Relaxed structures from a DFT study of the Ta-terminated rock-salt TaN(111) / CsCl-type RuAl(110) junction

They can include metastable forms and reference structures, such as a clean host or a free molecule. Learned potentials proposed many of the starting structures, and made any amorphous part.

One of the parted halves (48 N and 48 Ta atoms), relaxed in r2SCAN with the first 36 atoms held:
96
Lattice="6.0919 0 0 0 16.5144 0 0 0 33" pbc="T T F"
N 1.523 0.678 6.5
N 4.569 0.678 6.5
N 0 3.43 6.5
N 3.046 3.43 6.5
N 1.523 6.182 6.5
N 4.569 6.182 6.5
N 0 8.935 6.5
N 3.046 8.935 6.5
N 1.523 11.687 6.5
N 4.569 11.687 6.5
N 0 14.44 6.5
N 3.046 14.44 6.5
Ta 0 1.625 7.767
Ta 3.046 1.625 7.767
Ta 1.523 4.377 7.767
Ta 4.569 4.377 7.767
Ta 0 7.13 7.767
Ta 3.046 7.13 7.767
Ta 1.523 9.882 7.767
Ta 4.569 9.882 7.767
Ta 0 12.635 7.767
Ta 3.046 12.635 7.767
Ta 1.523 15.387 7.767
Ta 4.569 15.387 7.767
N 1.523 2.573 9.034
N 4.569 2.573 9.034
N 0 5.325 9.034
N 3.046 5.325 9.034
N 1.523 8.077 9.034
N 4.569 8.077 9.034
N 0 10.83 9.034
N 3.046 10.83 9.034
N 1.523 13.582 9.034
N 4.569 13.582 9.034
N 0 16.335 9.034
N 3.046 16.335 9.034
Ta 3.038 3.582 10.348
Ta 6.084 3.583 10.35
Ta 3.038 9.087 10.349
Ta 6.084 9.087 10.348
Ta 3.038 14.592 10.349
Ta 6.084 14.593 10.348
Ta 1.526 0.466 10.421
Ta 4.574 0.465 10.421
Ta 1.528 5.97 10.421
Ta 4.573 5.97 10.421
Ta 1.527 11.475 10.421
Ta 4.573 11.475 10.421
N 3.044 1.64 11.556
N 6.09 1.645 11.552
N 3.044 7.144 11.555
N 6.09 7.15 11.554
N 6.09 12.649 11.555
N 3.044 12.657 11.552
N 1.514 4.135 11.81
N 4.559 4.136 11.81
N 1.514 9.639 11.809
N 4.56 9.64 11.809
N 1.514 15.146 11.81
N 4.559 15.146 11.81
Ta 3.034 5.248 12.926
Ta 6.08 5.251 12.929
Ta 3.034 10.756 12.927
Ta 6.08 10.753 12.924
Ta 3.033 16.259 12.928
Ta 6.08 16.26 12.926
Ta 1.515 2.225 13.049
Ta 4.566 2.226 13.049
Ta 1.521 7.73 13.049
Ta 4.56 7.73 13.049
Ta 1.515 13.235 13.048
Ta 4.566 13.235 13.048
N 3.04 3.408 14.092
N 6.086 3.423 14.082
N 3.04 8.932 14.078
N 6.086 8.911 14.093
N 3.04 14.418 14.092
N 6.086 14.432 14.08
N 1.512 0.3 14.331
N 4.563 0.3 14.33
N 1.521 5.805 14.331
N 4.555 5.805 14.331
N 1.509 11.309 14.33
N 4.566 11.309 14.329
Ta 3.04 1.336 15.343
Ta 6.086 6.848 15.339
Ta 3.04 12.349 15.341
Ta 6.086 1.309 15.364
Ta 3.04 6.807 15.369
Ta 6.086 12.315 15.365
Ta 1.511 3.94 15.489
Ta 4.569 3.941 15.489
Ta 1.525 9.446 15.488
Ta 4.555 9.446 15.488
Ta 1.512 14.95 15.488
Ta 4.567 14.95 15.488

One of the parted halves (40 Al and 40 Ru atoms), relaxed in r2SCAN with the first 32 atoms held:
80
Lattice="6.0919 0 0 0 16.5144 0 0 0 33" pbc="T T F"
Ru 0.759 1.179 24.091
Ru 3.805 1.179 24.091
Al 2.282 3.243 24.091
Al 5.328 3.243 24.091
Ru 0.759 5.308 24.091
Ru 3.805 5.308 24.091
Al 2.282 7.372 24.091
Al 5.328 7.372 24.091
Ru 0.759 9.436 24.091
Ru 3.805 9.436 24.091
Al 2.282 11.5 24.091
Al 5.328 11.5 24.091
Ru 0.759 13.565 24.091
Ru 3.805 13.565 24.091
Al 2.282 15.629 24.091
Al 5.328 15.629 24.091
Al 2.282 1.179 26.196
Al 5.328 1.179 26.196
Ru 0.759 3.243 26.196
Ru 3.805 3.243 26.196
Al 2.282 5.308 26.196
Al 5.328 5.308 26.196
Ru 0.759 7.372 26.196
Ru 3.805 7.372 26.196
Al 2.282 9.436 26.196
Al 5.328 9.436 26.196
Ru 0.759 11.5 26.196
Ru 3.805 11.5 26.196
Al 2.282 13.565 26.196
Al 5.328 13.565 26.196
Ru 0.759 15.629 26.196
Ru 3.805 15.629 26.196
Al 2.282 1.179 17.839
Al 5.328 1.179 17.839
Ru 0.759 3.244 17.8
Ru 3.805 3.244 17.803
Al 2.282 5.308 17.839
Al 5.328 5.308 17.839
Ru 0.759 7.372 17.802
Ru 3.805 7.372 17.801
Al 2.282 9.437 17.839
Al 5.328 9.437 17.839
Ru 0.759 11.501 17.801
Ru 3.805 11.501 17.803
Al 2.282 13.565 17.839
Al 5.328 13.565 17.839
Ru 0.759 15.629 17.803
Ru 3.805 15.63 17.8
Ru 0.759 1.178 19.921
Ru 3.805 1.181 19.921
Al 2.281 3.244 19.884
Al 5.329 3.244 19.884
Ru 0.759 5.309 19.921
Ru 3.805 5.307 19.921
Al 2.283 7.372 19.884
Al 5.327 7.372 19.884
Ru 0.759 9.436 19.921
Ru 3.805 9.437 19.921
Al 2.281 11.501 19.884
Al 5.329 11.501 19.884
Ru 0.759 13.566 19.921
Ru 3.805 13.564 19.921
Al 2.283 15.63 19.884
Al 5.326 15.63 19.884
Al 2.282 1.179 22.006
Al 5.328 1.179 22.006
Ru 0.759 3.243 21.992
Ru 3.805 3.244 21.992
Al 2.282 5.308 22.006
Al 5.328 5.308 22.006
Ru 0.759 7.372 21.992
Ru 3.805 7.372 21.992
Al 2.282 9.436 22.006
Al 5.328 9.436 22.006
Ru 0.759 11.5 21.992
Ru 3.805 11.5 21.992
Al 2.282 13.565 22.006
Al 5.328 13.565 22.006
Ru 0.759 15.629 21.992
Ru 3.805 15.629 21.992
